Relaxed point defects in La5N4H (C2/m)

Each is one defect in a periodic cell, named by the atoms that it adds and removes. Nearby atoms may have rearranged, and its site needn't be the most stable one. Unless it was free, the lattice is the bulk crystal's, which may come from another functional.

One interstitial He atom (H5HeLa25N20), relaxed in r2SCAN with the lattice free:
51
Lattice="-4.6287 0 8.0321 -7.8317 0 -8.0143 6.2302 -9.3186 -0.0089" pbc="T T T"
N -6.772 -0.005 -5.546
La -2.056 -7.459 -4.947
La -8.203 -1.865 -4.927
H -3.877 -9.22 -3.994
H -3.908 -5.607 -4.041
H -3.911 -1.865 -4.046
La 0.498 -9.303 -3.133
La 0.478 -5.585 -3.142
La -5.732 -3.747 -3.124
N -1.016 -7.457 -2.511
N -7.247 -5.593 -2.502
N -1.024 -3.722 -2.484
N -7.209 -1.865 -2.513
La 3.442 -7.439 -1.558
La -2.788 -5.611 -1.549
La -9.016 -3.73 -1.533
La -2.8 -1.865 -1.527
La -9.016 -0.001 -1.533
N 1.781 -9.3 -0.794
N -4.456 -7.468 -0.797
N 1.774 -5.581 -0.805
N -4.449 -3.749 -0.785
N -10.704 -1.865 -0.787
La 0.002 -7.445 -0.038
La -6.228 -5.604 -0.029
La 0.004 -3.731 -0.021
La -6.234 -1.865 -0.023
N 4.45 -7.457 0.73
N -1.781 -5.592 0.738
N -1.764 -1.865 0.697
N -7.981 -3.722 0.754
N -7.981 -0.009 0.754
La 2.793 -9.276 1.433
La -3.437 -3.773 1.442
La -3.426 -7.462 1.475
La 2.804 -5.587 1.466
La -9.636 -1.865 1.477
N 1.043 -7.46 2.443
N -5.262 -1.865 2.448
N -5.187 -5.589 2.452
N 1.06 -3.726 2.469
He -2.784 -1.865 3.05
La -0.454 -5.59 3.076
La -6.694 -3.73 3.078
La -6.694 -0.001 3.078
H -2.307 -7.442 3.983
H -2.275 -3.829 4.029
La 2.08 -7.465 4.881
La -4.202 -1.865 4.968
N -5.652 -0.009 5.548
La -4.625 0.001 8.011
